Relaxed point defects in ScAl7O12 (R3)

Each is one defect in a periodic cell, named by the atoms that it adds and removes. Nearby atoms may have rearranged, and its site needn't be the most stable one. Unless it was free, the lattice is the bulk crystal's, which may come from another functional.

One interstitial H atom (Al21HO36Sc3, net moment 1 μB), relaxed in r2SCAN with the lattice free:
61
Lattice="0 8.391 0 -7.2669 4.1955 0 0 5.594 8.7734" pbc="T T T"
Al -4.842 5.596 0.181
Al -7.265 9.79 0.164
Al -2.421 9.791 0.181
O -0.592 4.076 1.039
O -1.017 6.869 1.038
O -5.653 10.037 1.039
O -0.833 1.641 1.067
O -5.413 4.093 1.067
O -3.256 5.852 1.068
O -5.859 6.84 1.068
O -3.005 8.295 1.068
O -3.424 11.046 1.068
Sc -2.425 4.203 1.839
Sc -4.845 8.385 1.838
Sc -7.257 12.589 1.837
H -7.265 9.791 2.299
Al 0 2.783 2.497
Al -2.433 7.003 2.497
Al -4.828 11.196 2.497
O -1.729 5.533 3.4
O -4.066 7.081 3.369
O -6.346 8.323 3.4
O -1.518 8.375 3.362
O -4.097 9.717 3.362
O -6.453 11.321 3.399
O -1.646 11.28 3.362
O -3.944 12.571 3.369
O -6.517 13.915 3.369
Al -4.843 5.595 4.182
Al -7.265 9.791 4.174
Al -2.42 9.79 4.174
Al -4.84 8.385 4.656
Al -7.259 12.593 4.656
Al -2.429 12.59 4.656
O -0.749 4.318 5.505
O -3.366 5.585 5.518
O -5.572 6.88 5.517
O -0.729 6.884 5.506
O -3.167 8.512 5.506
O -5.782 9.78 5.506
O -0.939 9.784 5.505
O -3.156 11.078 5.506
O -5.59 12.712 5.519
Al -2.419 6.992 6.311
Al -4.844 11.189 6.309
Al -7.264 15.387 6.303
Al 0 5.594 6.81
Al -2.419 9.79 6.811
Al -4.843 13.988 6.817
O -1.689 8.287 7.661
O -4.082 9.91 7.666
O -6.33 11.169 7.667
O -1.488 11.175 7.66
O -4.115 12.486 7.671
O -6.509 14.103 7.665
O -1.665 14.106 7.662
O -3.905 15.372 7.666
O -6.534 16.683 7.661
Al -4.837 8.395 8.509
Al 0.001 8.385 8.509
Al -2.425 12.592 8.509
